Relaxed structures from a DFT study of a free-standing (110) film of 8 cation layers cut from polar orthorhombic (Pca21) Hf0.5Zr0.5O2; polar axis c, Hf and Zr in alternate planes, at -3% biaxial strain, bare

They can include metastable forms, forms that only their symmetry keeps from distorting, and reference structures, such as a clean host or a free molecule. Many lattices were held, and may come from another functional. Learned potentials proposed many of the starting structures, and made any amorphous part.

A bulk crystal (Hf0.5Zr0.5O2), relaxed in r2SCAN+rVV10 with the lattice of the film's plane held:
{"group": "P2_1", "cell": {"a": 5.026, "b": 4.909, "c": 5.217, "beta": 92.94}, "sites": [["Hf", "2a", 0.2647, 0.7614, 0.9678], ["O", "2a", 0.0783, 0.3794, 0.8761], ["O", "2a", 0.0849, 0.8801, 0.6205], ["O", "2a", 0.4552, 0.5082, 0.2369], ["O", "2a", 0.4588, 0.0125, 0.2571], ["Zr", "2a", 0.2714, 0.2604, 0.53]]}

A film (8 Hf, 32 O and 8 Zr atoms), relaxed in r2SCAN+rVV10:
48
Lattice="4.9089 0 0 0 7.0562 0 0 0 27.9" pbc="T T F"
O 2.789 0.915 7.041
O 0.031 5.099 7.004
O 2.466 5.196 7.176
Zr 1.22 3.529 7.395
O 0.349 1.67 7.542
Hf 1.269 6.8 7.488
O 2.936 3.174 8.432
Hf 3.671 5.045 8.84
Zr 3.651 1.37 8.861
O 0.539 3.943 9.234
O 0.01 6.686 9.168
O 2.42 6.75 9.244
O 4.891 1.742 10.688
O 3.026 4.499 10.733
O 2.459 1.821 10.821
Zr 1.199 0.073 10.97
Hf 1.23 3.449 11.119
O 0.556 5.34 11.636
O 2.988 6.805 12.076
Hf 3.658 1.647 12.576
Zr 3.693 5.057 12.746
O 0.549 0.604 12.932
O 0.016 3.247 12.865
O 2.44 3.399 12.962
O 3.034 1.172 14.442
O 0.012 5.335 14.47
O 2.505 5.486 14.612
Zr 1.222 3.697 14.685
Hf 1.265 0.07 14.75
O 0.56 1.925 15.312
O 2.874 3.435 15.89
Hf 3.68 5.283 16.429
O 0.066 6.882 16.447
Zr 3.775 1.753 16.476
O 2.534 0.086 16.631
O 0.305 3.958 16.773
O 2.542 5.132 18.207
Zr 1.297 0.099 18.252
O 2.428 2.087 18.269
O 4.846 1.686 18.425
Hf 1.106 3.657 18.743
O 0.063 5.592 18.759
O 2.209 0.065 19.977
Hf 3.546 1.843 20.062
Zr 3.566 5.474 20.156
O 4.702 3.536 20.257
O 2.33 3.681 20.419
O 4.394 0.202 20.896

A film (8 Hf, 32 O and 8 Zr atoms), relaxed in r2SCAN+rVV10:
48
Lattice="4.9089 0 0 0 7.0562 0 0 0 27.3" pbc="T T F"
O 2.756 0.871 7.013
O 4.887 5.083 6.975
O 2.412 5.172 7.127
Zr 1.171 3.509 7.363
O 0.314 1.646 7.523
Hf 1.217 6.776 7.458
O 2.908 3.15 8.365
Zr 3.593 1.339 8.831
Hf 3.623 5.023 8.788
O 4.864 6.666 9.145
O 0.506 3.932 9.2
O 2.362 6.708 9.209
O 4.838 1.732 10.665
O 2.408 1.799 10.748
O 2.998 4.448 10.686
Zr 1.151 0.052 10.944
Hf 1.177 3.416 11.086
O 0.547 5.314 11.625
O 3.012 6.791 11.948
Hf 3.618 1.616 12.52
Zr 3.615 5.022 12.661
O 4.862 3.242 12.849
O 0.564 0.633 12.906
O 2.384 3.325 12.906
O 3.018 1.036 14.39
O 4.838 5.4 14.391
O 2.407 5.483 14.446
Zr 1.16 3.703 14.634
Hf 1.164 0.053 14.775
O 0.556 1.935 15.345
O 3.003 3.411 15.669
Hf 3.63 5.309 16.209
Zr 3.605 1.616 16.352
O 4.862 6.926 16.546
O 0.542 4.278 16.61
O 2.384 6.994 16.633
O 4.815 2.018 18.086
O 2.959 4.793 18.095
O 2.409 2.061 18.151
Zr 1.138 0.332 18.466
Hf 1.169 3.703 18.506
O 0.452 5.578 18.929
O 2.774 0.025 19.768
Hf 3.671 1.951 19.838
Zr 3.625 5.216 19.932
O 4.868 3.555 20.166
O 0.306 0.804 20.282
O 2.435 3.643 20.325

A film (8 Hf, 32 O and 8 Zr atoms), relaxed in r2SCAN+rVV10:
48
Lattice="4.9089 0 0 0 7.0562 0 0 0 29.7" pbc="T T F"
O 1.932 1.233 7.003
Zr 1.359 3.032 7.838
O 0.082 4.703 7.901
O 2.459 5.21 7.882
Hf 1.215 6.772 8.133
O 0.033 1.61 8.449
O 2.647 2.958 9.275
Hf 3.651 4.903 9.478
O 2.431 0.089 9.74
O 4.907 6.523 9.921
Zr 3.927 1.531 10.162
O 4.864 3.457 10.441
O 2.381 4.867 11.15
Zr 1.476 6.742 11.625
O 2.546 1.871 11.849
O 0.112 1.289 11.927
Hf 1.179 3.445 12.055
O 0.285 5.329 12.507
O 2.745 6.71 13.189
Hf 3.629 1.583 13.621
O 2.547 3.721 13.799
O 0.09 3.142 13.867
Zr 3.938 5.274 14.094
O 4.837 0.156 14.504
O 2.381 1.501 15.19
Zr 1.483 3.44 15.601
O 2.545 5.571 15.83
O 0.094 4.995 15.896
Hf 1.174 0.074 16.075
O 0.289 2.003 16.505
O 2.74 3.383 17.187
Hf 3.633 5.269 17.64
O 2.564 0.372 17.768
O 0.09 6.843 17.849
Zr 3.93 1.971 18.071
O 4.834 3.847 18.546
O 2.402 5.255 19.247
Zr 1.473 0.125 19.535
O 2.452 2.189 19.777
O 4.888 1.572 19.958
Hf 1.195 3.809 20.217
O 0.19 5.755 20.421
O 2.49 0.044 21.247
Hf 3.67 1.943 21.562
O 0.007 3.503 21.818
O 2.539 4.016 21.789
Zr 3.819 5.683 21.865
O 4.386 0.428 22.697
